Relaxed structures from a DFT study of N on Si's site next to interstitial F in Si (Fd-3m)

They can include metastable forms, forms that only their symmetry keeps from distorting, and reference structures, such as a clean host or a free molecule. Many lattices were held, and may come from another functional. Learned potentials proposed many of the starting structures, and made any amorphous part.

A supercell with the defect (1 F, 1 N and 215 Si atoms), relaxed in r2SCAN:
217
Lattice="16.3327 0 0 0 0 16.3327 0 -16.3327 0" pbc="T T T"
Si 6.093 -15.656 0.667
Si 0.671 -15.649 0.685
Si 11.553 -15.646 0.708
Si 3.394 -12.939 0.674
Si 8.837 -12.932 0.692
Si 14.282 -12.916 0.709
Si 0.679 -10.211 0.675
Si 6.124 -10.211 0.676
Si 11.569 -10.2 0.69
Si 3.41 -7.497 0.657
Si 8.851 -7.483 0.674
Si 14.296 -7.456 0.667
Si 0.68 -4.761 0.67
Si 6.137 -4.766 0.657
Si 11.579 -4.756 0.671
Si 3.399 -2.038 0.671
Si 8.852 -2.039 0.672
Si 14.287 -2.036 0.684
Si 4.752 -14.292 2.044
Si 2.034 -11.581 2.04
Si 7.481 -11.569 2.047
Si 4.765 -8.852 2.034
Si 15.646 -8.863 2.026
Si 10.207 -8.843 2.045
Si 2.047 -6.142 2.012
Si 7.493 -6.123 2.033
Si 12.933 -6.113 2.042
Si 4.782 -3.403 2.012
Si 10.221 -3.395 2.037
Si 15.654 -3.402 2.037
Si 2.041 -0.679 2.038
Si 7.505 -0.673 2.021
Si 10.2 -14.288 2.069
Si 15.647 -14.292 2.055
Si 12.924 -11.562 2.068
Si 12.93 -0.678 2.054
Si 3.396 -15.657 3.409
Si 8.863 -15.662 3.435
Si 14.296 -15.661 3.421
Si 0.679 -12.941 3.419
Si 6.126 -12.942 3.405
Si 11.576 -12.94 3.432
Si 3.41 -10.227 3.393
Si 8.852 -10.215 3.406
Si 14.298 -10.226 3.435
Si 0.695 -7.525 3.365
Si 6.137 -7.496 3.392
Si 11.581 -7.489 3.402
Si 3.429 -4.789 3.358
Si 8.867 -4.77 3.391
Si 14.297 -4.759 3.408
Si 6.169 -2.052 3.36
Si 0.687 -2.049 3.398
Si 11.579 -2.043 3.419
Si 15.66 -6.181 4.705
Si 4.78 -6.138 4.75
Si 2.075 -3.433 4.709
Si 7.513 -3.405 4.748
Si 4.828 -0.684 4.699
Si 2.028 -14.305 4.788
Si 7.486 -14.297 4.776
Si 12.945 -14.307 4.8
Si 4.765 -11.584 4.766
Si 10.21 -11.573 4.777
Si 15.647 -11.618 4.817
Si 2.046 -8.874 4.75
Si 7.493 -8.855 4.764
Si 12.935 -8.848 4.776
Si 10.224 -6.127 4.761
Si 12.945 -3.39 4.787
Si 10.257 -0.679 4.817
Si 15.664 -0.694 4.775
Si 0.738 -4.869 6.019
Si 3.52 -2.099 6.006
Si 6.118 -15.659 6.132
Si 3.396 -12.938 6.133
Si 8.857 -12.947 6.135
Si 0.68 -10.22 6.131
Si 6.137 -10.229 6.123
Si 11.584 -10.222 6.135
Si 3.428 -7.525 6.104
Si 8.869 -7.5 6.12
Si 14.298 -7.481 6.13
Si 6.166 -4.787 6.104
Si 11.576 -4.76 6.129
Si 8.857 -2.042 6.13
Si 0.688 -15.693 6.162
Si 11.656 -15.673 6.219
Si 14.311 -13.021 6.221
Si 14.328 -2.048 6.164
Si 15.711 -3.545 7.349
Si 2.202 -0.738 7.331
Si 4.741 -14.305 7.5
Si 10.224 -14.302 7.503
Si 2.035 -11.578 7.495
Si 7.491 -11.585 7.495
Si 12.94 -11.588 7.503
Si 4.779 -8.874 7.484
Si 10.224 -8.853 7.493
Si 15.653 -8.851 7.487
Si 2.07 -6.173 7.456
Si 7.514 -6.141 7.482
Si 12.945 -6.102 7.497
Si 4.812 -3.429 7.456
Si 10.216 -3.4 7.49
Si 7.489 -0.681 7.487
Si 15.655 -14.427 7.651
Si 13.06 -0.685 7.651
Si 0.972 -2.314 8.505
Si 3.368 -15.689 8.844
Si 8.847 -10.21 8.85
Si 0.685 -7.489 8.841
Si 6.149 -7.51 8.835
Si 11.579 -7.472 8.847
Si 3.467 -4.829 8.796
Si 8.856 -4.76 8.847
Si 14.326 -4.727 8.844
Si 6.127 -2.046 8.842
Si 8.842 -15.651 8.856
Si 0.67 -12.935 8.858
Si 6.108 -12.939 8.851
Si 11.549 -12.914 8.862
Si 3.397 -10.218 8.85
Si 14.29 -10.208 8.856
Si 11.568 -2.034 8.856
Si 14.36 -15.728 9.274
F 16.331 -1.266 9.256
Si 1.878 -14.424 10.207
Si 7.474 -14.29 10.213
Si 4.711 -11.616 10.216
Si 10.195 -11.558 10.225
Si 15.637 -11.572 10.224
Si 7.493 -8.854 10.212
Si 2.039 -8.849 10.207
Si 12.929 -8.837 10.21
Si 4.797 -6.155 10.195
Si 10.255 -6.073 10.209
Si 15.659 -6.115 10.198
Si 2.124 -3.486 10.157
Si 7.488 -3.4 10.205
Si 13.057 -3.241 10.205
Si 4.755 -0.686 10.2
Si 10.205 -0.667 10.221
Si 12.872 -14.237 10.277
N 15.061 -0.1 10.818
Si 0.262 -15.725 11.51
Si 0.67 -4.722 11.539
Si 11.653 -4.673 11.55
Si 3.36 -2.033 11.538
Si 14.354 -1.632 11.512
Si 6.108 -15.653 11.568
Si 11.514 -15.614 11.614
Si 3.307 -13.018 11.552
Si 8.818 -12.914 11.578
Si 14.247 -12.88 11.615
Si 0.671 -10.206 11.571
Si 6.09 -10.219 11.563
Si 11.551 -10.182 11.577
Si 3.391 -7.471 11.56
Si 8.858 -7.452 11.559
Si 14.293 -7.471 11.564
Si 6.112 -4.751 11.56
Si 8.842 -2.034 11.57
Si 15.647 -3.242 12.814
Si 1.879 -0.679 12.813
Si 4.728 -14.301 12.919
Si 2.025 -11.582 12.922
Si 7.457 -11.557 12.935
Si 4.749 -8.837 12.921
Si 10.197 -8.819 12.932
Si 15.647 -8.836 12.929
Si 2.025 -6.094 12.914
Si 7.48 -6.108 12.92
Si 12.941 -6.09 12.916
Si 4.736 -3.383 12.914
Si 10.221 -3.386 12.919
Si 7.475 -0.674 12.93
Si 10.161 -14.261 12.96
Si 15.588 -14.232 12.993
Si 12.898 -11.523 12.961
Si 12.867 -0.619 12.993
Si 3.307 -15.663 14.211
Si 14.303 -4.675 14.213
Si 8.818 -15.643 14.308
Si 14.247 -15.612 14.345
Si 0.666 -12.908 14.313
Si 6.094 -12.933 14.286
Si 11.548 -12.911 14.311
Si 3.393 -10.213 14.275
Si 8.835 -10.197 14.29
Si 14.281 -10.18 14.307
Si 0.676 -7.468 14.278
Si 6.125 -7.483 14.277
Si 11.572 -7.458 14.283
Si 3.396 -4.754 14.283
Si 8.853 -4.753 14.273
Si 0.669 -2.033 14.296
Si 6.105 -2.034 14.28
Si 11.544 -2.029 14.312
Si 2.024 -14.293 15.642
Si 2.033 -8.847 15.634
Si 7.48 -8.839 15.65
Si 4.765 -6.122 15.634
Si 10.206 -6.11 15.647
Si 15.647 -6.075 15.606
Si 2.037 -3.396 15.647
Si 7.488 -3.391 15.633
Si 12.933 -3.386 15.64
Si 4.711 -0.67 15.606
Si 7.458 -14.283 15.661
Si 12.899 -14.261 15.698
Si 4.75 -11.565 15.65
Si 10.192 -11.554 15.666
Si 15.633 -11.556 15.664
Si 12.922 -8.819 15.659
Si 10.196 -0.662 15.662
Si 15.636 -0.666 15.656

A supercell with the defect (1 F, 1 N and 63 Si atoms), relaxed in r2SCAN:
65
Lattice="10.8884 0 0 0 0 10.8885 0 -10.8885 0" pbc="T T T"
Si 0.268 -10.293 0.621
Si 8.914 -1.653 0.619
Si 6.066 -10.179 0.722
Si 3.319 -7.535 0.66
Si 8.804 -7.43 0.726
Si 0.663 -4.728 0.655
Si 6.159 -4.689 0.66
Si 3.361 -2.03 0.656
Si 10.207 -3.257 1.94
Si 1.894 -0.682 1.94
Si 2.014 -6.116 2.015
Si 4.754 -3.372 2.02
Si 4.703 -8.825 2.063
Si 10.145 -8.803 2.092
Si 7.458 -6.06 2.065
Si 7.443 -0.623 2.088
Si 3.326 -10.225 3.36
Si 0.684 -7.494 3.397
Si 6.114 -7.479 3.413
Si 3.42 -4.786 3.359
Si 8.858 -4.69 3.369
Si 0.678 -2.045 3.412
Si 6.133 -2.041 3.391
Si 8.812 -10.181 3.465
Si 10.193 -6.16 4.73
Si 2.068 -3.431 4.714
Si 4.81 -0.663 4.718
Si 2.016 -8.867 4.772
Si 7.466 -8.828 4.823
Si 4.763 -6.127 4.766
Si 7.5 -3.372 4.775
Si 10.206 -0.679 4.778
Si 0.731 -4.86 6.039
Si 3.519 -2.097 6.01
Si 3.422 -7.532 6.112
Si 6.166 -4.787 6.114
Si 0.684 -10.244 6.161
Si 6.177 -10.234 6.202
Si 8.867 -7.539 6.207
Si 8.878 -2.044 6.167
Si 2.212 -0.724 7.323
Si 10.26 -3.532 7.368
Si 4.764 -8.872 7.51
Si 2.061 -6.18 7.467
Si 7.511 -6.121 7.515
Si 4.81 -3.428 7.464
Si 10.201 -8.969 7.635
Si 7.601 -0.686 7.641
Si 0.971 -2.287 8.504
Si 3.373 -10.241 8.847
Si 6.122 -7.486 8.848
Si 3.45 -4.821 8.804
Si 0.674 -7.496 8.853
Si 8.877 -4.733 8.859
Si 6.118 -2.042 8.851
F 0.02 -1.187 9.209
Si 8.911 -10.291 9.269
Si 1.894 -8.968 10.212
Si 4.775 -6.14 10.215
Si 10.2 -6.124 10.217
Si 2.108 -3.471 10.163
Si 7.595 -3.255 10.205
Si 4.756 -0.674 10.213
Si 7.432 -8.798 10.278
N 9.623 -0.115 10.809

A supercell with the defect (1 F, 1 N and 63 Si atoms), relaxed in HSE06:
65
Lattice="10.8884 0 0 0 0 10.8885 0 -10.8885 0" pbc="T T T"
Si 0.27 -10.299 0.623
Si 8.919 -1.655 0.623
Si 6.068 -10.179 0.726
Si 3.319 -7.536 0.661
Si 8.804 -7.432 0.732
Si 0.66 -4.727 0.659
Si 6.159 -4.69 0.661
Si 3.359 -2.026 0.662
Si 10.206 -3.26 1.948
Si 1.894 -0.68 1.949
Si 2.014 -6.115 2.015
Si 4.754 -3.372 2.021
Si 4.703 -8.824 2.065
Si 10.146 -8.807 2.092
Si 7.457 -6.061 2.068
Si 7.448 -0.624 2.089
Si 3.328 -10.223 3.366
Si 0.685 -7.496 3.394
Si 6.113 -7.48 3.418
Si 3.419 -4.787 3.361
Si 8.857 -4.691 3.373
Si 0.677 -2.046 3.418
Si 6.136 -2.042 3.39
Si 8.813 -10.182 3.468
Si 10.192 -6.166 4.727
Si 2.07 -3.432 4.718
Si 4.817 -0.661 4.717
Si 2.017 -8.863 4.775
Si 7.467 -8.828 4.827
Si 4.763 -6.126 4.769
Si 7.499 -3.372 4.779
Si 10.207 -0.68 4.783
Si 0.733 -4.87 6.034
Si 3.529 -2.099 6.007
Si 3.423 -7.53 6.118
Si 6.165 -4.789 6.119
Si 0.688 -10.244 6.162
Si 6.181 -10.235 6.207
Si 8.869 -7.542 6.211
Si 8.878 -2.049 6.171
Si 2.227 -0.722 7.315
Si 10.26 -3.548 7.361
Si 4.767 -8.871 7.513
Si 2.061 -6.178 7.471
Si 7.511 -6.123 7.517
Si 4.811 -3.428 7.468
Si 10.203 -8.972 7.639
Si 7.603 -0.688 7.646
Si 0.958 -2.273 8.483
Si 3.435 -4.806 8.81
Si 3.376 -10.241 8.85
Si 0.672 -7.497 8.857
Si 6.122 -7.486 8.853
Si 8.876 -4.737 8.862
Si 6.119 -2.043 8.856
F 10.858 -1.139 9.073
Si 8.921 -10.302 9.276
Si 1.895 -8.969 10.214
Si 4.769 -6.133 10.216
Si 10.199 -6.125 10.222
Si 2.087 -3.446 10.167
Si 7.597 -3.256 10.209
Si 4.757 -0.674 10.218
Si 7.438 -8.802 10.281
N 9.648 -0.143 10.799

A supercell with the defect (1 F, 1 N and 63 Si atoms), relaxed in PBEsol:
65
Lattice="10.8884 0 0 0 0 10.8885 0 -10.8885 0" pbc="T T T"
Si 0.267 -10.305 0.624
Si 8.915 -1.669 0.623
Si 6.067 -10.184 0.724
Si 3.314 -7.544 0.656
Si 8.8 -7.437 0.73
Si 0.658 -4.73 0.657
Si 6.155 -4.691 0.66
Si 3.359 -2.028 0.662
Si 10.205 -3.262 1.944
Si 1.891 -0.682 1.942
Si 2.013 -6.119 2.01
Si 4.751 -3.373 2.023
Si 4.702 -8.827 2.065
Si 10.145 -8.807 2.096
Si 7.454 -6.062 2.069
Si 7.447 -0.631 2.088
Si 3.322 -10.226 3.36
Si 0.684 -7.49 3.399
Si 6.112 -7.483 3.416
Si 3.418 -4.792 3.357
Si 8.855 -4.689 3.372
Si 0.677 -2.048 3.418
Si 6.134 -2.044 3.39
Si 8.812 -10.185 3.468
Si 10.186 -6.159 4.735
Si 2.069 -3.437 4.716
Si 4.82 -0.654 4.71
Si 2.014 -8.866 4.773
Si 7.464 -8.829 4.827
Si 4.76 -6.129 4.769
Si 7.496 -3.371 4.78
Si 10.206 -0.681 4.782
Si 0.731 -4.859 6.047
Si 3.544 -2.109 5.991
Si 3.421 -7.534 6.116
Si 6.167 -4.794 6.117
Si 0.689 -10.247 6.16
Si 6.181 -10.238 6.209
Si 8.87 -7.547 6.213
Si 8.875 -2.046 6.172
Si 2.248 -0.719 7.292
Si 10.256 -3.526 7.382
Si 4.765 -8.873 7.513
Si 2.057 -6.183 7.472
Si 7.515 -6.125 7.517
Si 4.812 -3.434 7.467
Si 10.198 -8.982 7.638
Si 7.604 -0.688 7.646
Si 0.976 -2.251 8.487
Si 3.374 -10.243 8.847
Si 6.118 -7.484 8.849
Si 3.433 -4.81 8.806
Si 0.669 -7.503 8.856
Si 8.873 -4.737 8.866
Si 6.116 -2.046 8.854
F 0.061 -1.042 9.109
Si 8.917 -10.307 9.27
Si 1.888 -8.981 10.217
Si 4.765 -6.136 10.217
Si 10.196 -6.132 10.222
Si 2.087 -3.449 10.167
Si 7.595 -3.259 10.21
Si 4.755 -0.676 10.215
Si 7.432 -8.805 10.276
N 9.627 -0.138 10.809

A supercell with the defect (1 F, 1 N and 63 Si atoms), relaxed in RPBE:
65
Lattice="10.8884 0 0 0 0 10.8885 0 -10.8885 0" pbc="T T T"
Si 0.276 -10.294 0.627
Si 8.908 -1.67 0.626
Si 6.064 -10.181 0.723
Si 3.316 -7.539 0.656
Si 8.801 -7.433 0.73
Si 0.658 -4.73 0.657
Si 6.156 -4.69 0.659
Si 3.359 -2.029 0.659
Si 10.203 -3.262 1.943
Si 1.894 -0.68 1.941
Si 2.012 -6.117 2.012
Si 4.751 -3.373 2.021
Si 4.7 -8.825 2.063
Si 10.145 -8.803 2.097
Si 7.455 -6.06 2.068
Si 7.441 -0.627 2.09
Si 3.324 -10.227 3.359
Si 0.685 -7.49 3.399
Si 6.112 -7.481 3.414
Si 3.418 -4.79 3.357
Si 8.858 -4.69 3.371
Si 0.677 -2.046 3.414
Si 6.133 -2.045 3.391
Si 8.811 -10.184 3.467
Si 10.187 -6.16 4.733
Si 2.068 -3.434 4.715
Si 4.817 -0.656 4.711
Si 2.015 -8.867 4.773
Si 7.464 -8.828 4.825
Si 4.761 -6.128 4.768
Si 7.499 -3.372 4.778
Si 10.206 -0.68 4.78
Si 0.73 -4.86 6.042
Si 3.537 -2.104 5.996
Si 3.422 -7.534 6.114
Si 6.167 -4.791 6.116
Si 0.686 -10.245 6.16
Si 6.178 -10.236 6.204
Si 8.869 -7.542 6.209
Si 8.875 -2.044 6.17
Si 2.237 -0.72 7.301
Si 10.256 -3.53 7.375
Si 4.764 -8.873 7.512
Si 2.058 -6.183 7.47
Si 7.513 -6.123 7.516
Si 4.811 -3.432 7.466
Si 10.196 -8.975 7.634
Si 7.6 -0.685 7.64
Si 0.987 -2.277 8.487
Si 3.374 -10.242 8.848
Si 6.119 -7.484 8.847
Si 3.443 -4.818 8.805
Si 0.67 -7.501 8.855
Si 8.874 -4.736 8.864
Si 6.118 -2.044 8.853
F 0.063 -1.099 9.158
Si 8.907 -10.294 9.262
Si 1.893 -8.974 10.216
Si 4.771 -6.14 10.218
Si 10.197 -6.13 10.221
Si 2.099 -3.465 10.168
Si 7.593 -3.261 10.21
Si 4.755 -0.676 10.214
Si 7.429 -8.799 10.278
N 9.617 -0.122 10.817
